Relaxed structures from a DFT study of one Ar atom in amorphous SiOₓ with x = 1.75 (modelled as Si40O70)

They can include metastable forms, forms that only their symmetry keeps from distorting, and reference structures, such as a clean host or a free molecule. Many lattices were held, and may come from another functional. Learned potentials proposed many of the starting structures, and made any amorphous part.

A cell of the film with one added Ar (1 Ar, 70 O and 40 Si atoms), relaxed in r2SCAN+rVV10:
111
Lattice="11.7108 -0.0934 -0.024 -0.0935 11.9076 -0.0671 -0.0239 -0.0672 11.7924" pbc="T T T"
Si 10.568 4.703 -0.022
O 1.155 8.433 -0.002
O 11.223 6.191 0.139
O 2.135 5.933 0.231
Si 7.886 6.008 0.155
O 0.178 1.3 0.398
O 4.128 4.197 0.409
O 9.005 4.852 0.373
Si 8.356 0.306 0.5
Si 5.735 3.985 0.512
O 6.449 5.43 0.589
O 10.598 10.046 0.716
O 6.851 11.484 0.825
Si 6.295 9.952 0.853
O 11.332 3.709 0.97
O 8.256 7.303 1.026
Si 0.315 2.448 1.519
O 4.819 9.895 1.532
O 1.908 2.647 1.75
O 8.94 1.007 1.844
O 5.975 3.233 1.935
Si 7.742 8.496 1.986
Si 10.484 9.862 2.329
O 2.661 8.663 2.569
O 9.052 9.18 2.656
O 11.217 1.896 2.834
O -0.006 9.022 2.824
Si 3.849 9.759 2.804
Si 2.81 3.057 3.046
Si 9.963 0.895 3.107
O 3.15 11.201 3.067
O 10.485 11.293 3.1
O 6.837 7.86 3.168
Si 5.084 3.602 3.261
O 2.095 4.429 3.52
Si 1.327 8.416 3.492
O 5.142 5.212 3.551
O 1.079 6.843 3.819
O 2.644 1.78 4.057
O 4.781 9.323 4.07
Si 3.327 0.354 4.359
O 9.142 1.304 4.452
Si 5.912 8.202 4.456
O 5.706 2.926 4.605
Si 1.87 5.629 4.557
O 4.903 0.493 4.704
Si 4.876 6.155 4.862
O 1.621 9.204 4.856
O 3.267 6.264 5.086
Si 5.84 1.568 5.497
O 2.417 11.663 5.541
O 6.918 8.805 5.593
Si 8.118 0.967 5.686
O 1.095 4.899 5.777
O 8.087 11.243 5.75
Si 2.026 10.188 6.04
O 5.479 5.421 6.162
Ar 11.661 1.183 6.257
Si 7.211 10.111 6.503
O 3.32 9.563 6.801
O 5.761 10.762 6.817
O 5.191 1.758 7.003
O 0.76 10.331 7.024
O 8.571 1.701 7.093
Si 0.932 4.54 7.348
O 7.173 3.9 7.424
Si 6.257 5.218 7.536
O 0.865 7.75 7.488
O 11.108 4.006 7.582
Si 4.47 10.287 7.664
O 7.168 6.523 7.846
O 1.788 3.271 7.928
O 7.955 9.76 7.883
Si 0.345 9.182 8.07
Si 8.207 2.879 8.194
O 10.47 9.088 8.212
Si 1.497 6.52 8.345
O 3.879 11.655 8.294
Si 4.733 1.179 8.455
O 3.122 6.664 8.464
O 9.604 5.826 8.602
Si 10.017 4.252 8.743
O 5.199 5.031 8.749
O 4.992 9.232 8.748
Si 8.99 8.981 8.848
Si 8.341 6.787 8.944
O 3.718 2.178 9.198
Si 2.164 2.57 9.347
O 6.01 0.992 9.443
O 1.138 9.472 9.432
Si 4.141 5.965 9.543
O 1.268 1.277 9.758
O 0.876 6.624 9.838
Si 7.065 2.055 10.094
O 10.643 4.057 10.247
O 4.9 7.17 10.33
Si 4.801 8.779 10.276
O 9.016 9.622 10.342
O 10.881 11.449 10.316
O 7.783 6.329 10.391
O 2.04 3.649 10.56
O 3.38 9.3 10.827
Si 0.629 0.352 10.931
Si 1.796 9.562 10.893
O 6.247 3.129 11.008
O 8.078 1.337 11.13
O 6.028 9.384 11.121
Si 3.023 4.793 11.189
Si 9.779 10.707 11.28
Si 0.906 6.798 11.443
O 1.543 11.085 11.395

A cell of the film with one added Ar (1 Ar, 70 O and 40 Si atoms), relaxed in r2SCAN+rVV10:
111
Lattice="11.7108 -0.0934 -0.024 -0.0935 11.9076 -0.0671 -0.0239 -0.0672 11.7924" pbc="T T T"
Si 10.587 4.668 0.004
O 1.171 8.395 0.01
O 2.158 5.899 0.239
Si 7.917 5.968 0.175
O 11.245 6.154 0.165
O 0.211 1.257 0.418
O 4.154 4.167 0.417
O 9.032 4.815 0.431
Si 8.385 0.28 0.537
Si 5.763 3.962 0.522
O 6.473 5.408 0.61
O 10.626 10.013 0.725
O 6.875 11.457 0.843
Si 6.311 9.928 0.865
O 11.358 3.664 0.978
O 8.278 7.287 1.012
Si 0.349 2.411 1.533
O 4.838 9.878 1.552
O 1.94 2.623 1.757
O 8.962 0.958 1.898
O 6.008 3.2 1.94
Si 7.763 8.47 1.988
Si 10.514 9.821 2.337
O 2.689 8.639 2.6
O 9.074 9.152 2.66
O 0.015 8.967 2.824
Si 3.878 9.735 2.833
O 11.257 1.856 2.851
Si 10.013 0.848 3.14
Si 2.845 3.036 3.05
O 3.177 11.173 3.112
O 10.536 11.247 3.116
O 6.867 7.823 3.171
Si 5.12 3.563 3.269
O 2.135 4.413 3.523
Si 1.35 8.391 3.514
O 5.177 5.173 3.562
O 1.115 6.819 3.856
O 2.673 1.768 4.067
O 4.818 9.287 4.087
Si 3.332 0.338 4.395
Ar 8.736 4.817 4.415
O 9.233 1.248 4.512
Si 5.949 8.163 4.465
O 5.744 2.874 4.606
Si 1.909 5.599 4.577
O 4.904 0.457 4.77
Si 4.916 6.115 4.873
O 1.616 9.205 4.869
O 3.308 6.227 5.107
Si 5.878 1.531 5.52
O 6.955 8.762 5.602
O 2.367 11.679 5.558
Si 8.167 0.922 5.715
O 1.133 4.857 5.79
O 8.119 11.199 5.779
Si 2.009 10.193 6.055
O 5.524 5.377 6.168
Si 7.236 10.066 6.521
O 3.317 9.578 6.799
O 5.786 10.717 6.826
O 5.255 1.739 7.035
O 0.747 10.309 7.046
O 8.613 1.658 7.123
Si 0.96 4.489 7.358
O 7.201 3.857 7.45
O 0.881 7.715 7.502
O 11.138 3.942 7.594
Si 6.286 5.177 7.55
Si 4.483 10.267 7.668
O 1.812 3.212 7.929
O 7.193 6.484 7.865
O 7.969 9.71 7.907
Si 0.359 9.145 8.089
Si 8.241 2.841 8.217
O 10.487 9.043 8.25
O 3.917 11.641 8.305
Si 1.51 6.481 8.359
Si 4.778 1.158 8.48
O 3.134 6.633 8.481
O 9.644 5.795 8.572
Si 10.045 4.22 8.749
O 5.214 4.996 8.751
O 4.986 9.202 8.751
Si 9.004 8.941 8.88
Si 8.376 6.738 8.955
O 3.756 2.156 9.215
Si 2.197 2.532 9.357
O 1.168 9.434 9.442
O 6.045 0.963 9.48
Si 4.166 5.936 9.551
O 1.307 1.239 9.78
O 0.885 6.584 9.851
Si 7.104 2.028 10.124
O 10.646 4.043 10.264
O 4.939 7.139 10.326
Si 4.82 8.748 10.282
O 10.905 11.419 10.331
O 7.842 6.238 10.397
O 9.025 9.601 10.366
O 2.066 3.622 10.559
O 3.4 9.251 10.849
Si 0.658 0.314 10.947
Si 1.817 9.52 10.908
O 6.282 3.12 11.014
O 6.039 9.366 11.129
O 8.107 1.327 11.182
Si 3.049 4.763 11.196
Si 9.802 10.682 11.299
O 1.568 11.043 11.409
Si 0.924 6.76 11.456

A cell of the film with one added Ar (1 Ar, 70 O and 40 Si atoms), relaxed in r2SCAN+rVV10:
111
Lattice="11.7661 0.1182 -0.249 0.117 11.8672 0.2287 -0.248 0.2287 11.9931" pbc="T T T"
O 2.65 5.656 0.09
O 10.842 8.349 0.181
O 5.712 10.985 0.337
O 3.306 0.481 0.585
Si 9.413 7.828 0.75
O 8.191 1.39 0.984
O 0.192 5.372 1.022
O 4.864 8.18 1.026
O 4.682 4.284 1.119
Si 4.818 11.789 1.434
O 8.69 9 1.59
O 9.713 6.511 1.659
O 5.69 1.067 1.803
Si 11.13 5.813 2.12
Si 7.263 0.837 2.211
O 6.013 6.305 2.334
Si 5.524 4.768 2.389
O 6.837 3.856 2.539
Si 5.337 7.775 2.532
Ar 2.023 2.772 2.739
O 4.435 10.813 2.659
O 7.654 11.13 2.7
O 10.935 4.375 2.853
Si 7.925 9.55 2.906
O 6.524 8.752 3.087
O 2.042 7.212 3.467
O 11.472 8.796 3.473
O 7.563 1.632 3.589
O 4.578 4.606 3.692
Si 0.442 7.194 3.806
O 10.38 1.914 3.897
Si 7.445 3.22 3.897
Si 3.475 7.769 4.023
Si 10.385 3.532 4.124
O 8.916 9.305 4.169
Si 3.996 10.704 4.199
O 8.825 3.93 4.26
O 3.175 9.331 4.374
O 10.725 11.17 4.44
Si 10.479 9.576 4.523
O 3.025 11.914 4.639
Si 10.815 0.729 4.921
O 6.512 3.571 5.169
Si 4.975 4.094 5.188
O 5.294 10.623 5.175
O 0.61 0.955 5.382
O 4.098 2.762 5.449
O 0.223 6.753 5.379
O 3.912 7.015 5.392
Si 2.09 0.473 5.761
O 10.844 9.031 6.018
Si 11.182 4.091 6.226
O 10.04 0.747 6.37
O 0.967 4.423 6.492
Si 4.371 5.926 6.509
Si 0.236 7.81 6.621
O 1.713 8.48 6.572
Si 3.279 2.181 6.74
O 6.58 8.865 6.722
Si 5.521 10.093 6.692
O 10.139 5.214 6.761
O 2.027 11.064 6.964
O 7.978 6.577 7.149
O 11.116 2.875 7.314
O 4.116 9.536 7.315
O 3.14 5.433 7.449
Si 2.499 9.601 7.425
Si 2.201 4.1 7.491
O 5.415 6.63 7.52
O 6.082 11.358 7.525
Si 6.756 7.523 7.625
O 4.312 1.53 7.824
Si 10.173 1.632 7.758
Si 9.007 5.545 7.862
O 6.895 1.891 8.022
O -0.006 7.183 8.078
Si 5.699 0.811 8.196
O 8.259 4.186 8.37
Si 8.215 2.579 8.686
O 1.971 9.38 8.924
O 10.949 0.857 8.965
O 1.636 3.881 8.982
O 9.712 6.306 9.117
O 7.038 7.964 9.142
Si 11.132 7.084 9.317
O 5.592 0.321 9.727
O 2.331 1.682 10.264
O 8.127 2.356 10.317
O 10.904 10.393 10.265
Si 2.173 3.273 10.365
O 0.336 5.994 10.434
Si 2.424 9.421 10.462
O 3.747 8.535 10.581
Si 11.052 11.963 10.63
O 3.609 3.97 10.705
Si 6.99 8.472 10.671
O 7.215 10.089 10.683
Si 11.342 8.916 10.767
O 2.796 10.943 10.834
Si 6.566 11.503 11.152
Si 2.131 0.431 11.267
O 9.682 0.527 11.321
O 4.864 6.297 11.284
O 1.186 8.862 11.348
Si 8.18 1.143 11.43
O 0.529 0.271 11.501
O 1.092 3.719 11.5
O 8.191 7.731 11.488
Si 4.923 7.914 11.492
Si 3.831 5.166 11.775
Si 0.906 5.321 11.781

A cell of the film with one added Ar (1 Ar, 70 O and 40 Si atoms), relaxed in r2SCAN+rVV10:
111
Lattice="11.7661 0.1182 -0.249 0.117 11.8672 0.2287 -0.248 0.2287 11.9931" pbc="T T T"
O 10.858 8.357 0.198
O 5.729 10.966 0.341
O 3.332 0.493 0.542
Si 9.433 7.818 0.764
O 8.216 1.385 0.988
O 4.849 8.179 1.022
O 4.65 4.293 1.11
O 0.27 5.37 1.062
Si 4.828 11.793 1.42
O 9.745 6.478 1.638
O 8.705 8.968 1.63
O 5.707 1.068 1.778
Si 11.158 5.792 2.131
Si 7.274 0.833 2.205
Si 5.486 4.761 2.389
O 5.968 6.302 2.361
Ar 1.012 10.971 2.433
O 6.809 3.857 2.521
Si 5.306 7.782 2.533
O 4.427 10.844 2.662
O 7.664 11.125 2.698
O 10.981 4.342 2.851
Si 7.909 9.54 2.92
O 6.498 8.758 3.076
O 2.013 7.258 3.481
O 11.392 8.753 3.512
O 7.554 1.638 3.582
O 4.541 4.566 3.688
Si 0.418 7.184 3.835
O 10.369 1.893 3.887
Si 7.438 3.23 3.873
Si 3.454 7.802 4.027
Si 10.384 3.513 4.111
O 8.828 3.936 4.204
O 8.856 9.289 4.215
Si 4.01 10.731 4.209
O 3.18 9.364 4.393
O 10.67 11.139 4.479
Si 10.42 9.545 4.569
O 3.061 11.948 4.677
Si 10.791 0.711 4.92
O 6.519 3.597 5.152
Si 4.972 4.095 5.19
O 5.318 10.629 5.171
O 0.593 0.918 5.368
O 0.227 6.739 5.408
O 3.902 7.028 5.383
O 4.117 2.757 5.485
Si 2.081 0.487 5.777
O 10.804 8.998 6.058
Si 11.166 4.086 6.222
O 10.004 0.761 6.358
O 0.954 4.41 6.489
Si 4.363 5.94 6.498
Si 0.229 7.804 6.644
O 1.689 8.507 6.562
O 6.584 8.878 6.739
Si 5.523 10.103 6.694
Si 3.269 2.192 6.764
O 10.127 5.213 6.757
O 2.031 11.082 6.988
O 7.967 6.581 7.144
O 11.101 2.875 7.314
O 4.112 9.54 7.3
O 3.123 5.454 7.431
Si 2.496 9.609 7.422
Si 2.191 4.117 7.492
O 5.404 6.643 7.514
O 6.072 11.369 7.533
Si 6.75 7.528 7.631
Si 10.142 1.639 7.744
O 4.286 1.52 7.85
Si 8.997 5.553 7.86
O 6.869 1.912 8.031
O 0.02 7.169 8.102
Si 5.685 0.818 8.21
O 8.25 4.198 8.379
Si 8.198 2.591 8.688
O 10.913 0.839 8.931
O 1.976 9.365 8.92
O 1.631 3.915 8.99
O 9.701 6.325 9.108
O 7.038 7.952 9.153
Si 11.129 7.082 9.332
O 5.6 0.324 9.741
O 2.384 1.703 10.222
O 8.13 2.355 10.319
O 10.913 10.391 10.272
Si 2.209 3.291 10.351
O 0.294 5.967 10.459
Si 2.439 9.419 10.455
O 3.761 8.532 10.571
Si 11.058 11.968 10.602
O 3.647 3.993 10.669
Si 7.008 8.476 10.678
O 7.238 10.093 10.678
Si 11.355 8.918 10.78
O 2.82 10.946 10.804
Si 2.165 0.448 11.216
Si 6.581 11.5 11.157
O 9.706 0.537 11.318
O 4.909 6.305 11.284
O 0.557 0.314 11.411
Si 8.199 1.142 11.432
O 1.202 8.871 11.351
O 1.151 3.72 11.517
O 8.21 7.739 11.497
Si 4.938 7.925 11.492
Si 3.853 5.185 11.747
Si 0.934 5.321 11.785
O 2.427 5.923 12.02

A cell of the film with one added Ar (1 Ar, 70 O and 40 Si atoms), relaxed in r2SCAN+rVV10:
111
Lattice="11.7661 0.1182 -0.249 0.117 11.8672 0.2287 -0.248 0.2287 11.9931" pbc="T T T"
O 10.854 8.324 0.186
O 5.713 10.987 0.343
O 3.315 0.504 0.599
Si 9.424 7.804 0.754
O 8.189 1.394 0.984
O 0.223 5.371 1.022
O 4.86 8.175 1.033
O 4.631 4.299 1.123
Si 4.82 11.789 1.442
O 8.708 8.978 1.598
O 9.729 6.482 1.657
O 5.694 1.057 1.821
Si 11.158 5.806 2.118
Si 7.27 0.835 2.215
Si 5.485 4.759 2.392
O 5.985 6.295 2.362
O 6.8 3.842 2.512
Si 5.336 7.78 2.541
O 4.426 10.8 2.654
O 7.672 11.127 2.696
O 11.011 4.366 2.864
Si 7.939 9.545 2.905
O 6.538 8.747 3.083
O 2.052 7.216 3.455
O 11.485 8.801 3.458
O 7.57 1.642 3.587
O 4.549 4.569 3.699
Si 0.453 7.198 3.795
O 10.377 1.917 3.882
Si 7.449 3.236 3.865
Si 3.476 7.78 4.025
Si 10.391 3.535 4.111
O 8.835 3.96 4.173
O 8.932 9.316 4.171
Si 3.983 10.705 4.193
O 3.157 9.336 4.383
O 10.749 11.178 4.449
Si 10.5 9.583 4.513
O 3.02 11.925 4.625
Si 10.83 0.748 4.913
O 6.541 3.608 5.151
Si 4.989 4.088 5.195
O 5.282 10.617 5.166
O 0.622 0.997 5.371
O 0.239 6.752 5.367
O 3.917 7.015 5.387
O 4.153 2.735 5.483
Si 2.09 0.479 5.752
O 10.87 9.028 6
Si 11.157 4.096 6.231
O 10.06 0.784 6.361
O 0.945 4.421 6.494
Si 4.361 5.922 6.505
Si 0.247 7.799 6.616
O 1.725 8.462 6.595
O 10.112 5.228 6.745
O 6.54 8.858 6.729
Si 5.498 10.098 6.689
Si 3.287 2.173 6.751
O 1.989 11.057 6.933
O 7.946 6.581 7.151
O 11.097 2.905 7.346
O 4.096 9.558 7.325
O 3.12 5.428 7.429
Si 2.481 9.612 7.432
Si 2.187 4.092 7.479
O 5.386 6.624 7.536
O 6.054 11.375 7.505
Si 6.724 7.52 7.638
Si 10.172 1.641 7.768
O 4.291 1.533 7.868
Si 8.985 5.553 7.856
O 6.884 1.891 8.022
O -0.016 7.178 8.072
Ar 8.974 10.26 8.058
Si 5.688 0.812 8.203
O 8.253 4.187 8.369
Si 8.204 2.58 8.687
O 1.963 9.416 8.939
O 10.95 0.854 8.969
O 1.642 3.871 8.977
O 9.687 6.329 9.103
O 7.009 7.957 9.156
Si 11.117 7.087 9.311
O 5.604 0.296 9.726
O 2.359 1.678 10.262
O 8.114 2.357 10.318
O 10.966 10.405 10.325
Si 2.194 3.27 10.357
O 0.294 5.966 10.421
Si 2.431 9.42 10.475
O 3.765 8.547 10.573
Si 11.068 11.983 10.648
O 3.627 3.975 10.688
Si 6.992 8.461 10.689
O 7.226 10.075 10.719
Si 11.364 8.907 10.783
O 2.782 10.938 10.88
Si 6.573 11.494 11.162
Si 2.139 0.447 11.285
O 9.683 0.538 11.321
O 4.879 6.299 11.286
Si 8.179 1.145 11.431
O 1.21 8.817 11.357
O 0.535 0.326 11.521
O 1.118 3.716 11.5
O 8.2 7.713 11.492
Si 4.927 7.917 11.499
Si 3.828 5.177 11.756
Si 0.908 5.319 11.76
O 2.4 5.912 12.02

A cell of the film with one added Ar (1 Ar, 70 O and 40 Si atoms), relaxed in r2SCAN+rVV10:
111
Lattice="11.7661 0.1182 -0.249 0.117 11.8672 0.2287 -0.248 0.2287 11.9931" pbc="T T T"
O 2.643 5.681 0.118
O 10.884 8.389 0.224
O 5.704 10.99 0.353
O 3.304 0.493 0.613
Si 9.446 7.882 0.779
O 8.198 1.392 0.999
O 0.187 5.389 1.046
O 4.671 4.302 1.136
O 4.862 8.193 1.051
Si 4.819 11.8 1.455
O 8.712 9.047 1.618
O 9.724 6.557 1.686
O 5.694 1.081 1.813
Si 11.13 5.833 2.146
Si 7.264 0.852 2.23
Si 5.505 4.78 2.413
O 6.005 6.314 2.361
O 6.811 3.861 2.575
Si 5.337 7.789 2.556
O 4.447 10.824 2.684
O 7.648 11.148 2.735
O 10.931 4.389 2.873
Si 7.928 9.57 2.934
O 6.534 8.759 3.102
O 2.042 7.231 3.496
O 11.47 8.807 3.496
O 7.56 1.647 3.609
O 4.554 4.619 3.713
Si 0.442 7.207 3.835
O 10.366 1.931 3.92
Si 7.432 3.231 3.927
Si 10.373 3.55 4.144
Si 3.475 7.787 4.051
O 8.913 9.317 4.201
Si 4.01 10.718 4.224
O 8.812 3.949 4.281
O 3.18 9.35 4.402
O 10.724 11.183 4.442
Si 10.478 9.59 4.544
O 3.047 11.935 4.661
Si 10.82 0.739 4.927
O 6.494 3.581 5.196
Si 4.958 4.109 5.21
O 5.309 10.627 5.199
O 0.617 0.966 5.368
O 0.215 6.767 5.406
O 3.91 7.03 5.42
O 4.073 2.782 5.467
Si 2.091 0.487 5.772
O 10.845 9.054 6.042
Si 11.18 4.101 6.245
O 10.061 0.737 6.384
O 0.963 4.439 6.514
Si 4.362 5.938 6.536
Si 0.231 7.826 6.647
O 1.71 8.49 6.594
Si 5.524 10.098 6.719
Si 3.267 2.194 6.764
O 10.141 5.218 6.796
O 6.583 8.87 6.76
O 2.023 11.075 6.972
O 7.974 6.572 7.177
O 11.125 2.872 7.32
O 4.114 9.544 7.329
Si 2.498 9.614 7.439
Si 2.192 4.113 7.519
O 3.133 5.445 7.479
O 5.41 6.635 7.546
O 6.075 11.362 7.561
Si 6.755 7.521 7.655
O 4.306 1.541 7.837
Si 10.18 1.631 7.765
Si 9.006 5.547 7.895
O 6.891 1.901 8.016
O -0.016 7.202 8.105
Si 5.694 0.828 8.214
O 8.269 4.182 8.404
Si 8.221 2.567 8.682
O 1.98 9.397 8.942
O 10.94 0.873 8.993
O 1.62 3.895 9.008
O 9.709 6.316 9.148
O 7.042 7.945 9.176
Si 11.13 7.094 9.347
O 5.588 0.368 9.755
O 2.337 1.703 10.29
O 8.151 2.294 10.302
O 10.934 10.398 10.271
Si 2.171 3.293 10.39
O 0.333 5.995 10.455
Si 2.443 9.443 10.476
O 3.779 8.579 10.594
O 3.603 4.002 10.72
Si 7.003 8.493 10.691
O 7.187 10.113 10.661
Si 11.058 11.966 10.651
Si 11.368 8.928 10.794
O 2.799 10.969 10.846
Si 6.553 11.518 11.167
Si 2.135 0.451 11.289
O 4.852 6.324 11.302
O 9.687 0.494 11.358
O 1.214 8.868 11.365
O 0.533 0.288 11.521
Si 8.188 1.119 11.45
O 1.098 3.733 11.537
O 8.242 7.814 11.499
Si 4.935 7.938 11.518
Ar 7.717 4.843 11.77
Si 3.823 5.193 11.794
Si 0.903 5.335 11.808

A cell of the film with one added Ar (1 Ar, 70 O and 40 Si atoms), relaxed in r2SCAN+rVV10:
111
Lattice="11.7661 0.1182 -0.249 0.117 11.8672 0.2287 -0.248 0.2287 11.9931" pbc="T T T"
O 2.7 5.593 0.177
O 10.856 8.342 0.174
O 5.667 10.997 0.283
O 3.272 0.493 0.538
Si 9.42 7.816 0.718
O 8.181 1.435 0.944
O 4.836 4.235 1.048
O 4.803 8.199 1.002
O 0.228 5.307 1.066
Si 4.787 11.81 1.385
O 9.713 6.466 1.573
O 8.701 8.959 1.596
O 5.664 1.102 1.719
Si 7.229 0.853 2.137
Si 11.098 5.771 2.114
Si 5.594 4.779 2.349
O 6.005 6.336 2.261
Si 5.308 7.793 2.496
O 6.934 3.922 2.595
O 4.421 10.853 2.63
O 7.615 11.139 2.562
O 10.814 4.353 2.858
Si 7.901 9.578 2.857
O 6.494 8.784 3.034
O 2.002 7.209 3.455
O 11.399 8.743 3.46
O 7.499 1.589 3.55
O 4.591 4.615 3.609
O 10.429 1.86 3.848
Si 0.402 7.161 3.801
Si 7.42 3.158 3.939
Si 3.44 7.778 3.988
Si 10.378 3.467 4.143
O 8.876 9.449 4.149
Si 3.985 10.708 4.168
Ar 8.302 6.568 4.343
O 3.139 9.345 4.314
O 8.814 3.731 4.444
Si 10.453 9.569 4.516
O 10.83 11.135 4.46
O 3.042 11.927 4.643
Si 10.862 0.711 4.911
Si 4.913 4.099 5.121
O 5.286 10.576 5.134
O 6.421 3.496 5.161
O 0.64 0.981 5.404
O 3.958 2.82 5.367
O 0.203 6.725 5.376
O 3.893 7.04 5.364
Si 2.114 0.479 5.772
O 10.775 8.974 6.006
Si 11.201 4.078 6.222
O 10.059 0.749 6.344
O 0.979 4.429 6.478
Si 4.365 5.933 6.457
O 1.662 8.498 6.527
Si 0.203 7.789 6.611
Si 3.273 2.209 6.727
O 6.589 8.85 6.703
Si 5.507 10.059 6.657
O 10.154 5.198 6.762
O 2.051 11.064 6.966
O 8.037 6.608 7.245
O 11.155 2.865 7.316
O 4.102 9.482 7.269
O 3.149 5.456 7.426
O 5.455 6.592 7.447
Si 2.486 9.581 7.394
Si 2.208 4.125 7.488
O 6.038 11.339 7.486
Si 6.763 7.519 7.627
Si 10.196 1.626 7.735
O 4.382 1.608 7.757
Si 9.048 5.526 7.894
O 6.96 1.836 7.963
Si 5.721 0.812 8.144
O 0.006 7.163 8.079
O 8.266 4.173 8.354
Si 8.242 2.564 8.652
O 10.951 0.83 8.939
O 1.958 9.345 8.892
O 1.634 3.934 8.98
O 6.959 7.985 9.146
O 9.791 6.223 9.165
Si 11.182 7.06 9.336
O 5.59 0.339 9.679
O 2.312 1.691 10.206
O 8.128 2.355 10.281
Si 2.176 3.283 10.342
O 10.888 10.377 10.252
Si 2.422 9.431 10.425
O 0.418 6.029 10.486
O 3.751 8.557 10.543
Si 11.036 11.949 10.608
O 3.619 3.963 10.685
Si 6.97 8.495 10.673
O 7.204 10.109 10.673
Si 11.354 8.911 10.759
O 2.782 10.965 10.76
Si 6.542 11.524 11.121
Si 2.111 0.441 11.212
O 9.664 0.518 11.293
O 4.85 6.315 11.251
O 1.197 8.886 11.338
Si 8.169 1.153 11.4
O 8.199 7.755 11.448
O 0.516 0.267 11.469
O 1.109 3.704 11.498
Si 4.903 7.93 11.479
Si 3.878 5.141 11.767
Si 0.95 5.3 11.823

A cell of the film (70 O and 40 Si atoms), relaxed in r2SCAN+rVV10:
110
Lattice="11.7661 0.1182 -0.249 0.117 11.8672 0.2287 -0.248 0.2287 11.9931" pbc="T T T"
O 10.844 8.343 0.18
O 5.717 10.976 0.342
O 3.309 0.479 0.594
Si 9.421 7.812 0.754
O 8.194 1.392 0.986
O 0.238 5.386 1.031
O 4.871 8.174 1.024
O 4.631 4.301 1.124
Si 4.821 11.781 1.438
O 9.734 6.486 1.65
O 8.7 8.978 1.605
O 5.694 1.057 1.808
Si 11.158 5.808 2.121
Si 7.268 0.834 2.213
Si 5.486 4.762 2.393
O 5.986 6.297 2.363
O 6.801 3.846 2.512
Si 5.331 7.78 2.537
O 4.436 10.802 2.66
O 7.667 11.127 2.699
O 11.008 4.36 2.854
Si 7.93 9.545 2.911
O 6.527 8.75 3.089
O 2.042 7.227 3.468
O 11.468 8.798 3.477
O 7.565 1.643 3.584
O 4.552 4.574 3.701
Si 0.443 7.2 3.81
O 10.371 1.914 3.902
Si 7.45 3.237 3.863
Si 3.473 7.783 4.027
Si 10.393 3.535 4.109
O 8.837 3.961 4.17
O 8.915 9.309 4.181
Si 3.991 10.713 4.2
O 3.171 9.341 4.391
O 10.731 11.171 4.447
Si 10.479 9.578 4.531
O 3.019 11.93 4.621
Si 10.815 0.733 4.926
O 6.545 3.609 5.151
Si 4.995 4.094 5.197
O 5.288 10.639 5.179
O 0.609 0.971 5.385
O 0.227 6.755 5.381
O 3.914 7.014 5.388
O 4.153 2.744 5.484
Si 2.09 0.481 5.751
O 10.847 9.033 6.024
Si 11.166 4.093 6.225
O 10.039 0.744 6.374
O 0.953 4.419 6.499
Si 4.37 5.929 6.509
Si 0.239 7.809 6.625
O 1.716 8.477 6.581
Si 3.287 2.176 6.748
O 6.575 8.872 6.722
Si 5.518 10.102 6.694
O 10.122 5.218 6.751
O 2.025 11.064 6.943
O 7.957 6.574 7.14
O 11.096 2.881 7.317
O 4.116 9.543 7.319
O 3.134 5.429 7.439
Si 2.499 9.607 7.423
Si 2.196 4.096 7.487
O 5.399 6.644 7.529
O 6.081 11.365 7.528
Si 6.747 7.529 7.626
Si 10.163 1.631 7.761
O 4.289 1.514 7.854
Si 8.991 5.548 7.855
O 6.877 1.901 8.028
O -0.008 7.178 8.079
Si 5.69 0.811 8.208
O 8.253 4.187 8.371
Si 8.204 2.58 8.688
O 1.974 9.4 8.925
O 10.944 0.858 8.966
O 1.643 3.871 8.983
O 9.691 6.321 9.104
O 7.044 7.969 9.142
Si 11.118 7.083 9.313
O 5.597 0.313 9.737
O 2.345 1.677 10.271
O 8.122 2.355 10.319
O 10.904 10.392 10.268
Si 2.192 3.269 10.365
O 0.298 5.968 10.426
Si 2.428 9.418 10.464
O 3.747 8.525 10.579
Si 11.054 11.963 10.63
O 3.629 3.97 10.692
Si 6.998 8.471 10.673
O 7.23 10.087 10.693
Si 11.341 8.914 10.766
O 2.804 10.935 10.852
Si 6.573 11.498 11.16
Si 2.138 0.428 11.274
O 9.686 0.53 11.323
O 4.892 6.294 11.283
O 1.186 8.854 11.342
Si 8.183 1.143 11.433
O 0.533 0.269 11.497
O 1.122 3.722 11.509
O 8.194 7.722 11.494
Si 4.931 7.914 11.489
Si 3.835 5.177 11.754
Si 0.916 5.326 11.765
O 2.41 5.918 12.016
